Relaxed structures from a DFT study of these cases:
- MoCl5 adsorbed on a full inhibitor layer of thiophene (bound by thiophene → C4H4S*; 2.6 per nm²) on bare Mo(110)
- the reaction MoCl5 → MoCl4* + Cl* at a full inhibitor layer of thiophene (bound by thiophene → C4H4S*; 2.6 per nm²) on bare Mo(110)
- MoCl5 adsorbed on a full inhibitor layer of thiophene (bound by thiophene → C4H4S*; 2.6 per nm²), less one molecule per cell, on bare Mo(110)
- the reaction MoCl5 → MoCl4* + Cl* at a full inhibitor layer of thiophene (bound by thiophene → C4H4S*; 2.6 per nm²), less one molecule per cell, on bare Mo(110)

They can include metastable forms and reference structures, such as a clean host or a free molecule. Learned potentials proposed many of the starting structures, and made any amorphous part.

A slab (C16Cl5H16Mo89S4, net moment 2.1 μB), relaxed in r2SCAN+rVV10 with the first 44 atoms held:
130
Lattice="12.9631 0 0 -6.1003 11.8623 0 0 0 27.5" pbc="T T F"
Mo 6.482 0 6
Mo 9.15 0.539 6
Mo 11.819 1.078 6
Mo 1.525 1.618 6
Mo 4.194 2.157 6
Mo 6.863 2.696 6
Mo 9.532 3.235 6
Mo -0.762 3.774 6
Mo 1.906 4.314 6
Mo 4.575 4.853 6
Mo 7.244 5.392 6
Mo -3.05 5.931 6
Mo -0.381 6.47 6
Mo 2.288 7.01 6
Mo 4.957 7.549 6
Mo 7.625 8.088 6
Mo -2.669 8.627 6
Mo 0 9.166 6
Mo 2.669 9.706 6
Mo 5.338 10.245 6
Mo -4.957 10.784 6
Mo -2.288 11.323 6
Mo 0 0 8.223
Mo 2.669 0.539 8.223
Mo 5.338 1.078 8.223
Mo 8.007 1.618 8.223
Mo 10.676 2.157 8.223
Mo 0.381 2.696 8.223
Mo 3.05 3.235 8.223
Mo 5.719 3.774 8.223
Mo 8.388 4.314 8.223
Mo -1.906 4.853 8.223
Mo 0.763 5.392 8.223
Mo 3.431 5.931 8.223
Mo 6.1 6.47 8.223
Mo 8.769 7.01 8.223
Mo -1.525 7.549 8.223
Mo 1.144 8.088 8.223
Mo 3.813 8.627 8.223
Mo 6.482 9.166 8.223
Mo -3.813 9.706 8.223
Mo -1.144 10.245 8.223
Mo 1.525 10.784 8.223
Mo 4.194 11.323 8.223
Mo 9.152 0.529 10.448
Mo 1.505 1.613 10.421
Mo 4.167 2.191 10.438
Mo 9.51 3.228 10.414
Mo 4.591 4.866 10.41
Mo 9.892 5.921 10.442
Mo -0.385 6.489 10.417
Mo 0.002 9.177 10.436
Mo -4.98 10.774 10.417
Mo 6.466 0.017 10.458
Mo 11.819 1.074 10.459
Mo 6.868 2.68 10.471
Mo -0.779 3.782 10.484
Mo 1.901 4.324 10.461
Mo 7.239 5.368 10.498
Mo 2.304 7 10.466
Mo 4.975 7.544 10.457
Mo 7.623 8.088 10.471
Mo -2.648 8.644 10.454
Mo 2.658 9.698 10.497
Mo 5.326 10.226 10.456
Mo -2.302 11.326 10.487
Mo 3.052 3.262 12.543
Mo 12.913 0.007 12.592
Mo 2.699 0.472 12.605
Mo 8.004 1.634 12.62
Mo 0.446 2.604 12.629
Mo -1.87 4.808 12.626
Mo 3.435 5.955 12.581
Mo 8.81 7.007 12.557
Mo -1.569 7.56 12.587
Mo 4.217 11.326 12.602
Mo 5.23 1.04 12.702
Mo 10.625 2.165 12.701
Mo 5.63 3.711 12.682
Mo 8.385 4.299 12.725
Mo 0.663 5.341 12.732
Mo 6.117 6.402 12.713
Mo 1.116 8.004 12.655
Mo 3.858 8.639 12.725
Mo 6.513 9.161 12.696
Mo -3.853 9.725 12.724
Mo -1.067 10.221 12.662
Mo 1.558 10.741 12.695
C -0.701 1.47 14.123
C 7.251 3.044 14.126
C 2.735 7.376 14.097
C -2.176 9.064 14.137
H 3.088 6.389 14.539
H 7.605 2.046 14.561
C -0.657 4.618 14.625
S 8.217 5.906 14.588
H -1.955 8.053 14.596
C 3.672 0.367 14.666
H 12.46 0.496 14.656
C -1.8 3.654 14.702
S 1.038 3.967 14.656
S 3.815 10.173 14.7
C 11.294 2.219 14.841
C -3.447 11.156 14.753
S -0.714 11.74 14.752
C 6.126 3.5 14.899
C 6.465 6.041 14.885
C 1.623 7.844 14.867
C -3.172 9.743 14.884
C 2.062 10.378 14.857
C 5.717 4.845 15.045
C 1.249 9.2 14.982
Cl 6.702 9.285 15.132
H 3.45 1.215 15.312
H 10.342 4.052 15.294
H -0.759 5.433 15.342
H -4.333 11.462 15.309
H 5.546 2.769 15.459
H 4.763 4.987 15.548
H 6.17 6.869 15.522
H 1.054 7.137 15.468
H 0.289 9.366 15.46
H 1.804 11.19 15.533
H 10.695 1.727 15.604
H -3.775 9.198 15.605
Cl 4.14 7.545 16.91
Mo 5.081 9.752 16.987
Cl 12.224 0.044 17.056
Cl 3.242 10.597 18.039
Cl 6.62 8.958 18.475

A slab (C16H16Mo88S4), relaxed in r2SCAN+rVV10 with the first 44 atoms held:
124
Lattice="12.9631 0 0 -6.1003 11.8623 0 0 0 22.5" pbc="T T F"
Mo 6.482 0 6
Mo 9.15 0.539 6
Mo 11.819 1.078 6
Mo 1.525 1.618 6
Mo 4.194 2.157 6
Mo 6.863 2.696 6
Mo 9.532 3.235 6
Mo -0.762 3.774 6
Mo 1.906 4.314 6
Mo 4.575 4.853 6
Mo 7.244 5.392 6
Mo -3.05 5.931 6
Mo -0.381 6.47 6
Mo 2.288 7.01 6
Mo 4.957 7.549 6
Mo 7.625 8.088 6
Mo -2.669 8.627 6
Mo 0 9.166 6
Mo 2.669 9.706 6
Mo 5.338 10.245 6
Mo -4.957 10.784 6
Mo -2.288 11.323 6
Mo 0 0 8.223
Mo 2.669 0.539 8.223
Mo 5.338 1.078 8.223
Mo 8.007 1.618 8.223
Mo 10.676 2.157 8.223
Mo 0.381 2.696 8.223
Mo 3.05 3.235 8.223
Mo 5.719 3.774 8.223
Mo 8.388 4.314 8.223
Mo -1.906 4.853 8.223
Mo 0.763 5.392 8.223
Mo 3.431 5.931 8.223
Mo 6.1 6.47 8.223
Mo 8.769 7.01 8.223
Mo -1.525 7.549 8.223
Mo 1.144 8.088 8.223
Mo 3.813 8.627 8.223
Mo 6.482 9.166 8.223
Mo -3.813 9.706 8.223
Mo -1.144 10.245 8.223
Mo 1.525 10.784 8.223
Mo 4.194 11.323 8.223
Mo 6.465 0.001 10.446
Mo 9.154 0.553 10.422
Mo 1.509 1.601 10.438
Mo 6.886 2.705 10.448
Mo 9.518 3.237 10.422
Mo 4.575 4.865 10.412
Mo 9.896 5.932 10.446
Mo -0.378 6.484 10.422
Mo 4.94 7.532 10.438
Mo -2.646 8.636 10.448
Mo -0.014 9.168 10.422
Mo -4.957 10.796 10.412
Mo 11.814 1.067 10.485
Mo 4.176 2.168 10.469
Mo -0.778 3.776 10.491
Mo 1.904 4.312 10.458
Mo 7.236 5.38 10.493
Mo 2.282 6.998 10.485
Mo 7.608 8.099 10.469
Mo 2.653 9.707 10.491
Mo 5.336 10.243 10.458
Mo -2.296 11.312 10.493
Mo 12.938 0.007 12.603
Mo 5.379 1.062 12.576
Mo 8.001 1.645 12.604
Mo 3.068 3.247 12.559
Mo -1.862 4.795 12.63
Mo 3.406 5.938 12.603
Mo 8.811 6.993 12.576
Mo -1.531 7.576 12.604
Mo 6.499 9.179 12.559
Mo 1.57 10.726 12.63
Mo 2.69 0.485 12.676
Mo 10.652 2.124 12.721
Mo 0.468 2.631 12.669
Mo 5.631 3.762 12.685
Mo 8.394 4.314 12.71
Mo 0.667 5.334 12.72
Mo 6.121 6.417 12.676
Mo 1.12 8.056 12.721
Mo 3.9 8.562 12.669
Mo -3.901 9.694 12.685
Mo -1.137 10.245 12.71
Mo 4.098 11.265 12.72
C 7.237 3.074 14.126
C -2.295 9.005 14.126
C -0.649 1.48 14.156
C 2.782 7.411 14.156
H 12.504 0.472 14.621
H 7.525 2.062 14.563
C -0.701 4.625 14.648
H 2.973 6.403 14.621
H -2.007 7.994 14.563
C 2.731 10.556 14.648
C -1.808 3.629 14.731
S 1.016 4.038 14.701
S 8.386 5.903 14.663
C 1.624 9.56 14.731
S 4.447 9.969 14.701
S -1.146 11.834 14.663
C 3.196 0.211 14.856
C 11.319 2.197 14.873
C 6.131 3.611 14.877
C 6.628 6.142 14.856
C 1.788 8.128 14.873
C -3.401 9.542 14.877
C 5.795 4.99 14.986
C -3.737 10.921 14.986
H 10.308 4.013 15.295
H -0.839 5.463 15.33
H 0.777 9.944 15.295
H 2.592 11.395 15.33
H 5.487 2.923 15.424
H 4.828 5.171 15.449
H -4.045 8.855 15.424
H -4.704 11.102 15.449
H 2.923 1.075 15.457
H 6.354 7.007 15.457
H 10.691 1.694 15.607
H 1.159 7.626 15.607

A slab (C16Cl5H16Mo89S4, net moment 2 μB), relaxed in r2SCAN+rVV10 with the first 44 atoms held:
130
Lattice="12.9631 0 0 -6.1003 11.8623 0 0 0 27.5" pbc="T T F"
Mo 6.482 0 6
Mo 9.15 0.539 6
Mo 11.819 1.078 6
Mo 1.525 1.618 6
Mo 4.194 2.157 6
Mo 6.863 2.696 6
Mo 9.532 3.235 6
Mo -0.762 3.774 6
Mo 1.906 4.314 6
Mo 4.575 4.853 6
Mo 7.244 5.392 6
Mo -3.05 5.931 6
Mo -0.381 6.47 6
Mo 2.288 7.01 6
Mo 4.957 7.549 6
Mo 7.625 8.088 6
Mo -2.669 8.627 6
Mo 0 9.166 6
Mo 2.669 9.706 6
Mo 5.338 10.245 6
Mo -4.957 10.784 6
Mo -2.288 11.323 6
Mo 0 0 8.223
Mo 2.669 0.539 8.223
Mo 5.338 1.078 8.223
Mo 8.007 1.618 8.223
Mo 10.676 2.157 8.223
Mo 0.381 2.696 8.223
Mo 3.05 3.235 8.223
Mo 5.719 3.774 8.223
Mo 8.388 4.314 8.223
Mo -1.906 4.853 8.223
Mo 0.763 5.392 8.223
Mo 3.431 5.931 8.223
Mo 6.1 6.47 8.223
Mo 8.769 7.01 8.223
Mo -1.525 7.549 8.223
Mo 1.144 8.088 8.223
Mo 3.813 8.627 8.223
Mo 6.482 9.166 8.223
Mo -3.813 9.706 8.223
Mo -1.144 10.245 8.223
Mo 1.525 10.784 8.223
Mo 4.194 11.323 8.223
Mo 9.153 0.528 10.449
Mo 4.224 2.136 10.411
Mo 6.888 2.701 10.436
Mo 9.517 3.225 10.425
Mo 1.949 4.337 10.446
Mo 4.571 4.88 10.445
Mo 9.878 5.934 10.446
Mo -0.388 6.459 10.434
Mo -0.021 9.155 10.417
Mo 2.641 9.687 10.445
Mo -4.948 10.801 10.408
Mo 0.365 11.836 10.437
Mo 11.833 1.075 10.476
Mo 1.542 1.622 10.452
Mo -0.765 3.773 10.485
Mo 7.218 5.397 10.498
Mo 2.285 6.992 10.512
Mo 4.924 7.554 10.49
Mo 7.59 8.108 10.451
Mo -2.67 8.608 10.472
Mo 5.339 10.253 10.457
Mo -2.293 11.296 10.485
Mo 5.364 1.119 12.508
Mo 12.94 0.04 12.631
Mo 7.989 1.627 12.592
Mo 0.524 2.69 12.611
Mo 3.163 3.206 12.562
Mo 8.424 4.221 12.634
Mo -1.932 4.792 12.608
Mo -1.582 7.555 12.58
Mo 6.544 9.257 12.572
Mo 1.499 10.773 12.618
Mo 4.145 11.308 12.634
Mo 2.699 0.458 12.701
Mo 10.703 2.12 12.683
Mo 5.665 3.811 12.74
Mo 3.281 5.924 12.717
Mo 6.115 6.414 12.742
Mo 8.68 6.917 12.725
Mo 1.067 8.034 12.652
Mo 3.813 8.672 12.7
Mo -3.9 9.648 12.683
Mo 0.576 5.327 12.786
Mo -1.134 10.23 12.761
C -0.568 1.636 14.09
C 7.307 3.015 14.149
C -2.289 8.993 14.135
C 2.676 7.652 14.156
S 2.103 4.241 14.361
S 4.732 0.052 14.55
C -0.779 4.938 14.473
Cl 5.491 8.314 14.511
H 12.543 0.637 14.608
H 7.529 2.017 14.622
H -1.95 8.005 14.574
S 9.028 5.555 14.677
C 7.354 6.128 14.691
H 3.071 6.725 14.658
C 6.213 5.174 14.784
C 1.027 9.479 14.794
C 1.7 10.766 14.783
C 2.992 0.179 14.87
C 11.504 2.427 14.883
C 6.336 3.738 14.889
C 1.536 8.14 14.86
C -3.42 9.477 14.883
C -3.845 10.829 14.981
S 3.44 10.89 15.025
C -1.433 3.847 15.08
H -0.846 5.836 15.097
H 0.033 9.56 15.227
H 1.158 11.522 15.344
H 5.4 5.571 15.388
H 7.249 6.954 15.391
H -4.823 10.939 15.439
H 2.689 1.018 15.491
H 1.001 7.466 15.529
H -4.021 8.773 15.456
H 10.913 1.895 15.629
H 5.706 3.233 15.619
H -2.069 4.126 15.922
Cl 6.218 11.12 16.591
Mo 3.953 10.648 17.28
Cl 1.733 10.18 17.889
Cl 4.637 8.583 17.974
Cl 10.067 0.742 18.439

A slab (C16Cl5H16Mo89S4, net moment 2.2 μB), relaxed in r2SCAN+rVV10 with the first 44 atoms held:
130
Lattice="12.9631 0 0 -6.1003 11.8623 0 0 0 27.5" pbc="T T F"
Mo 6.482 0 6
Mo 9.15 0.539 6
Mo 11.819 1.078 6
Mo 1.525 1.618 6
Mo 4.194 2.157 6
Mo 6.863 2.696 6
Mo 9.532 3.235 6
Mo -0.762 3.774 6
Mo 1.906 4.314 6
Mo 4.575 4.853 6
Mo 7.244 5.392 6
Mo -3.05 5.931 6
Mo -0.381 6.47 6
Mo 2.288 7.01 6
Mo 4.957 7.549 6
Mo 7.625 8.088 6
Mo -2.669 8.627 6
Mo 0 9.166 6
Mo 2.669 9.706 6
Mo 5.338 10.245 6
Mo -4.957 10.784 6
Mo -2.288 11.323 6
Mo 0 0 8.223
Mo 2.669 0.539 8.223
Mo 5.338 1.078 8.223
Mo 8.007 1.618 8.223
Mo 10.676 2.157 8.223
Mo 0.381 2.696 8.223
Mo 3.05 3.235 8.223
Mo 5.719 3.774 8.223
Mo 8.388 4.314 8.223
Mo -1.906 4.853 8.223
Mo 0.763 5.392 8.223
Mo 3.431 5.931 8.223
Mo 6.1 6.47 8.223
Mo 8.769 7.01 8.223
Mo -1.525 7.549 8.223
Mo 1.144 8.088 8.223
Mo 3.813 8.627 8.223
Mo 6.482 9.166 8.223
Mo -3.813 9.706 8.223
Mo -1.144 10.245 8.223
Mo 1.525 10.784 8.223
Mo 4.194 11.323 8.223
Mo 1.542 1.62 10.447
Mo 4.226 2.128 10.413
Mo 6.881 2.695 10.436
Mo 9.518 3.226 10.417
Mo 1.949 4.338 10.441
Mo 4.566 4.866 10.418
Mo 9.882 5.938 10.444
Mo -0.385 6.464 10.431
Mo 7.597 8.116 10.442
Mo -0.014 9.158 10.424
Mo -4.958 10.798 10.411
Mo 0.369 11.831 10.448
Mo 9.147 0.537 10.45
Mo 11.84 1.086 10.462
Mo -0.763 3.782 10.482
Mo 7.218 5.4 10.496
Mo 2.303 6.999 10.524
Mo 4.934 7.543 10.473
Mo -2.672 8.61 10.474
Mo 2.641 9.693 10.477
Mo 5.319 10.245 10.471
Mo -2.293 11.294 10.488
Mo 5.361 1.108 12.533
Mo 3.164 3.201 12.548
Mo -0.023 0.052 12.633
Mo 7.98 1.622 12.596
Mo 0.53 2.707 12.603
Mo 8.421 4.211 12.623
Mo -1.935 4.811 12.599
Mo 6.116 6.39 12.643
Mo -1.592 7.563 12.583
Mo 1.043 8.035 12.643
Mo 6.518 9.264 12.583
Mo 4.182 11.391 12.586
Mo 2.689 0.462 12.7
Mo 10.702 2.141 12.677
Mo 5.663 3.8 12.724
Mo 3.294 5.93 12.724
Mo 8.664 6.918 12.727
Mo -3.92 9.655 12.684
Mo 1.492 10.758 12.681
Mo 0.58 5.345 12.785
Mo 3.801 8.703 12.841
Mo -1.143 10.232 12.754
C -0.565 1.675 14.075
C 7.292 3.026 14.146
C 2.634 7.551 14.15
C -2.321 8.997 14.131
S 2.078 4.198 14.349
C -0.773 4.981 14.465
S 4.721 0.028 14.57
H 12.527 0.676 14.6
H 7.497 2.024 14.621
C 7.357 6.146 14.644
H -1.983 8.007 14.57
C 6.202 5.202 14.733
S 9.019 5.54 14.661
H 3.065 6.64 14.66
Cl 5.605 8.419 14.674
S 3.492 10.41 14.701
C 2.971 0.166 14.872
C 11.503 2.473 14.859
C 6.326 3.769 14.874
C 1.454 7.971 14.856
C 0.997 9.315 14.944
C -3.453 9.474 14.89
C 1.743 10.537 14.867
C -3.876 10.822 15.012
C -1.43 3.892 15.068
H -0.849 5.88 15.087
H 5.39 5.615 15.33
H 7.26 6.953 15.364
H 0.91 7.24 15.449
H 0.013 9.428 15.391
H 2.677 1.013 15.488
H -4.048 8.761 15.461
H -4.848 10.941 15.492
H 1.405 11.352 15.502
H 10.907 1.935 15.598
H 5.685 3.287 15.612
H -2.065 4.167 15.911
Cl 5.973 11.544 16.631
Mo 4.719 9.495 16.854
Cl 3.624 7.4 17.139
Cl 6.636 8.62 17.798
Cl 3.207 10.529 18.204

A slab (C12Cl5H12Mo89S3), relaxed in r2SCAN+rVV10 with the first 44 atoms held:
121
Lattice="12.9631 0 0 -6.1003 11.8623 0 0 0 25" pbc="T T F"
Mo 6.482 0 6
Mo 9.15 0.539 6
Mo 11.819 1.078 6
Mo 1.525 1.618 6
Mo 4.194 2.157 6
Mo 6.863 2.696 6
Mo 9.532 3.235 6
Mo -0.762 3.774 6
Mo 1.906 4.314 6
Mo 4.575 4.853 6
Mo 7.244 5.392 6
Mo -3.05 5.931 6
Mo -0.381 6.47 6
Mo 2.288 7.01 6
Mo 4.957 7.549 6
Mo 7.625 8.088 6
Mo -2.669 8.627 6
Mo 0 9.166 6
Mo 2.669 9.706 6
Mo 5.338 10.245 6
Mo -4.957 10.784 6
Mo -2.288 11.323 6
Mo 0 0 8.223
Mo 2.669 0.539 8.223
Mo 5.338 1.078 8.223
Mo 8.007 1.618 8.223
Mo 10.676 2.157 8.223
Mo 0.381 2.696 8.223
Mo 3.05 3.235 8.223
Mo 5.719 3.774 8.223
Mo 8.388 4.314 8.223
Mo -1.906 4.853 8.223
Mo 0.763 5.392 8.223
Mo 3.431 5.931 8.223
Mo 6.1 6.47 8.223
Mo 8.769 7.01 8.223
Mo -1.525 7.549 8.223
Mo 1.144 8.088 8.223
Mo 3.813 8.627 8.223
Mo 6.482 9.166 8.223
Mo -3.813 9.706 8.223
Mo -1.144 10.245 8.223
Mo 1.525 10.784 8.223
Mo 4.194 11.323 8.223
Mo 9.136 0.551 10.417
Mo 1.505 1.627 10.421
Mo 9.525 3.236 10.433
Mo 4.571 4.857 10.43
Mo 9.907 5.926 10.448
Mo 2.312 7.011 10.45
Mo -2.64 8.629 10.417
Mo -0.002 9.165 10.402
Mo -4.949 10.786 10.427
Mo -2.292 11.32 10.434
Mo 11.823 1.069 10.485
Mo 4.183 2.162 10.483
Mo 6.867 2.687 10.477
Mo -0.782 3.764 10.511
Mo 1.895 4.297 10.466
Mo 7.239 5.366 10.491
Mo -0.375 6.471 10.465
Mo 4.964 7.544 10.456
Mo 7.601 8.091 10.457
Mo 2.661 9.718 10.485
Mo 5.332 10.246 10.472
Mo 0.352 11.855 10.458
Mo 8.827 7.083 12.527
Mo 12.891 0.042 12.586
Mo 2.584 0.569 12.602
Mo 7.934 1.637 12.594
Mo 0.793 5.427 12.576
Mo 3.397 5.913 12.597
Mo -1.561 7.558 12.63
Mo 6.509 9.173 12.617
Mo -3.831 9.773 12.588
Mo -1.174 10.191 12.641
Mo 1.561 10.713 12.62
Mo 5.318 0.901 12.683
Mo 10.592 2.087 12.652
Mo 3.099 3.23 12.657
Mo 5.622 3.725 12.697
Mo 8.428 4.332 12.74
Mo -1.913 4.852 12.72
Mo 6.139 6.403 12.7
Mo 1.139 8.107 12.689
Mo 3.898 8.541 12.665
Mo 4.065 11.278 12.729
Mo 0.382 2.714 12.789
C 12.183 1.511 14.146
C 7.262 3.151 14.129
C 2.753 7.398 14.15
H 12.544 0.543 14.602
H 7.577 2.151 14.564
S 0.198 4.364 14.633
S 8.252 5.996 14.565
H 2.905 6.378 14.607
C 2.724 10.556 14.635
C 1.612 9.56 14.704
S 4.424 9.967 14.7
Mo -2.682 11.237 14.686
Cl 2.561 1.865 14.787
Cl 7.87 9.704 14.762
C 11.032 1.988 14.868
C 6.133 3.647 14.873
C -1.557 4.54 14.876
C 6.511 6.196 14.864
C 1.766 8.128 14.86
Cl -1.638 8.924 14.865
C 10.621 3.348 14.96
C 5.722 5.011 14.953
Cl 5.536 0.467 15.149
H 0.769 9.951 15.266
H 2.569 11.381 15.33
H 10.44 1.279 15.446
H 5.529 2.951 15.448
H 9.642 3.492 15.407
H 4.748 5.143 15.418
H -1.852 5.373 15.511
H 6.25 7.04 15.496
H 1.113 7.633 15.578
Cl -3.107 11.18 17.022

A slab (C12Cl5H12Mo89S3), relaxed in r2SCAN+rVV10 with the first 44 atoms held:
121
Lattice="12.9631 0 0 -6.1003 11.8623 0 0 0 25" pbc="T T F"
Mo 6.482 0 6
Mo 9.15 0.539 6
Mo 11.819 1.078 6
Mo 1.525 1.618 6
Mo 4.194 2.157 6
Mo 6.863 2.696 6
Mo 9.532 3.235 6
Mo -0.762 3.774 6
Mo 1.906 4.314 6
Mo 4.575 4.853 6
Mo 7.244 5.392 6
Mo -3.05 5.931 6
Mo -0.381 6.47 6
Mo 2.288 7.01 6
Mo 4.957 7.549 6
Mo 7.625 8.088 6
Mo -2.669 8.627 6
Mo 0 9.166 6
Mo 2.669 9.706 6
Mo 5.338 10.245 6
Mo -4.957 10.784 6
Mo -2.288 11.323 6
Mo 0 0 8.223
Mo 2.669 0.539 8.223
Mo 5.338 1.078 8.223
Mo 8.007 1.618 8.223
Mo 10.676 2.157 8.223
Mo 0.381 2.696 8.223
Mo 3.05 3.235 8.223
Mo 5.719 3.774 8.223
Mo 8.388 4.314 8.223
Mo -1.906 4.853 8.223
Mo 0.763 5.392 8.223
Mo 3.431 5.931 8.223
Mo 6.1 6.47 8.223
Mo 8.769 7.01 8.223
Mo -1.525 7.549 8.223
Mo 1.144 8.088 8.223
Mo 3.813 8.627 8.223
Mo 6.482 9.166 8.223
Mo -3.813 9.706 8.223
Mo -1.144 10.245 8.223
Mo 1.525 10.784 8.223
Mo 4.194 11.323 8.223
Mo 9.136 0.552 10.418
Mo 1.505 1.627 10.42
Mo 9.526 3.236 10.433
Mo 4.571 4.857 10.429
Mo 9.908 5.926 10.448
Mo 2.313 7.011 10.449
Mo -2.64 8.628 10.417
Mo 0 9.164 10.402
Mo -4.949 10.786 10.427
Mo -2.292 11.32 10.432
Mo 11.824 1.07 10.485
Mo 4.183 2.162 10.482
Mo 6.867 2.687 10.479
Mo -0.782 3.765 10.51
Mo 1.894 4.296 10.468
Mo 7.24 5.366 10.491
Mo -0.375 6.471 10.466
Mo 4.965 7.544 10.457
Mo 7.601 8.091 10.456
Mo 2.662 9.717 10.485
Mo 5.331 10.246 10.471
Mo 0.352 11.855 10.458
Mo 8.828 7.081 12.527
Mo 12.889 0.04 12.584
Mo 2.583 0.568 12.6
Mo 7.932 1.637 12.595
Mo 0.792 5.431 12.577
Mo 3.396 5.915 12.599
Mo -1.561 7.558 12.631
Mo 6.509 9.175 12.618
Mo -3.833 9.77 12.584
Mo -1.176 10.194 12.641
Mo 1.559 10.715 12.619
Mo 5.314 0.903 12.683
Mo 10.593 2.089 12.653
Mo 3.099 3.236 12.652
Mo 5.622 3.727 12.698
Mo 8.427 4.333 12.739
Mo -1.913 4.851 12.721
Mo 6.139 6.404 12.7
Mo 1.139 8.108 12.689
Mo 3.896 8.542 12.665
Mo 4.066 11.279 12.728
Mo 0.388 2.71 12.804
C 7.26 3.152 14.13
C 12.179 1.51 14.152
C 2.748 7.4 14.151
H 12.534 0.539 14.604
H 7.574 2.151 14.565
S 0.19 4.371 14.634
S 8.25 5.997 14.566
H 2.9 6.381 14.61
C 2.724 10.559 14.634
C 1.61 9.564 14.703
S 4.423 9.967 14.699
Mo -2.694 11.24 14.685
Cl 2.531 1.881 14.772
Cl 7.876 9.708 14.762
C 11.028 1.988 14.87
C 6.133 3.651 14.875
C -1.564 4.543 14.879
C 6.509 6.201 14.864
C 1.763 8.132 14.861
Cl -1.64 8.936 14.865
C 10.616 3.35 14.958
C 5.72 5.015 14.951
Cl 5.518 0.479 15.151
H 0.768 9.958 15.265
H 2.571 11.384 15.33
H 10.435 1.281 15.449
H 9.635 3.492 15.403
H 4.747 5.146 15.416
H 5.529 2.957 15.451
H -1.861 5.374 15.514
H 6.249 7.042 15.5
H 1.11 7.639 15.58
Cl -3.125 11.199 17.02

A slab (C12Cl5H12Mo89S3, net moment 2.9 μB), relaxed in r2SCAN+rVV10 with the first 44 atoms held:
121
Lattice="12.9631 0 0 -6.1003 11.8623 0 0 0 25" pbc="T T F"
Mo 6.482 0 6
Mo 9.15 0.539 6
Mo 11.819 1.078 6
Mo 1.525 1.618 6
Mo 4.194 2.157 6
Mo 6.863 2.696 6
Mo 9.532 3.235 6
Mo -0.762 3.774 6
Mo 1.906 4.314 6
Mo 4.575 4.853 6
Mo 7.244 5.392 6
Mo -3.05 5.931 6
Mo -0.381 6.47 6
Mo 2.288 7.01 6
Mo 4.957 7.549 6
Mo 7.625 8.088 6
Mo -2.669 8.627 6
Mo 0 9.166 6
Mo 2.669 9.706 6
Mo 5.338 10.245 6
Mo -4.957 10.784 6
Mo -2.288 11.323 6
Mo 0 0 8.223
Mo 2.669 0.539 8.223
Mo 5.338 1.078 8.223
Mo 8.007 1.618 8.223
Mo 10.676 2.157 8.223
Mo 0.381 2.696 8.223
Mo 3.05 3.235 8.223
Mo 5.719 3.774 8.223
Mo 8.388 4.314 8.223
Mo -1.906 4.853 8.223
Mo 0.763 5.392 8.223
Mo 3.431 5.931 8.223
Mo 6.1 6.47 8.223
Mo 8.769 7.01 8.223
Mo -1.525 7.549 8.223
Mo 1.144 8.088 8.223
Mo 3.813 8.627 8.223
Mo 6.482 9.166 8.223
Mo -3.813 9.706 8.223
Mo -1.144 10.245 8.223
Mo 1.525 10.784 8.223
Mo 4.194 11.323 8.223
Mo 9.15 0.55 10.418
Mo 1.512 1.598 10.448
Mo 9.516 3.232 10.416
Mo 4.578 4.862 10.417
Mo 9.891 5.926 10.433
Mo -0.388 6.503 10.441
Mo 4.953 7.53 10.444
Mo -2.657 8.654 10.442
Mo -0.014 9.192 10.437
Mo -4.953 10.789 10.421
Mo 6.463 0.005 10.456
Mo 11.814 1.065 10.479
Mo 4.182 2.169 10.464
Mo 6.876 2.693 10.459
Mo -0.777 3.775 10.491
Mo 1.899 4.316 10.456
Mo 7.239 5.37 10.5
Mo 2.282 7.002 10.487
Mo 7.606 8.095 10.463
Mo 2.656 9.705 10.493
Mo 5.341 10.243 10.463
Mo -2.284 11.319 10.468
Mo -1.481 7.556 12.541
Mo 12.921 0.014 12.62
Mo 2.64 0.542 12.606
Mo 5.328 1 12.592
Mo 8.003 1.643 12.595
Mo 3.075 3.246 12.564
Mo -1.875 4.807 12.618
Mo 3.42 5.921 12.59
Mo 8.836 7.042 12.563
Mo 6.53 9.2 12.566
Mo -3.824 9.685 12.598
Mo 1.583 10.698 12.632
Mo 10.632 2.121 12.712
Mo 0.435 2.652 12.665
Mo 5.639 3.737 12.689
Mo 8.408 4.309 12.719
Mo 0.675 5.325 12.732
Mo 6.137 6.397 12.695
Mo 1.136 8.058 12.749
Mo 3.928 8.546 12.664
Mo -1.163 10.258 12.69
Mo 4.097 11.262 12.713
C 7.256 3.084 14.125
C -0.682 1.496 14.151
C 2.829 7.376 14.151
H 12.525 0.513 14.642
H 7.575 2.083 14.56
S 8.321 5.926 14.602
H 3.018 6.362 14.605
C 2.77 10.525 14.636
C -1.856 3.638 14.726
S 0.954 4.049 14.717
C -0.752 4.635 14.653
C 1.676 9.513 14.734
S 4.492 9.958 14.684
Cl -2.503 9.354 14.775
Cl 5.612 0.106 14.936
C 11.278 2.206 14.864
C 6.14 3.587 14.883
C 6.569 6.131 14.869
C 1.852 8.087 14.888
C 5.769 4.957 14.993
Cl 2.421 0.815 15.113
H 10.256 4.016 15.287
H -0.901 5.478 15.325
H 0.844 9.887 15.321
H 2.623 11.354 15.329
H 5.529 2.891 15.457
H 4.805 5.109 15.472
H 6.309 6.982 15.495
H 10.659 1.701 15.605
H 1.239 7.586 15.636
Mo -2.36 11.301 16.479
Cl -3.738 10.095 17.876
Cl 4.507 0.96 18.036
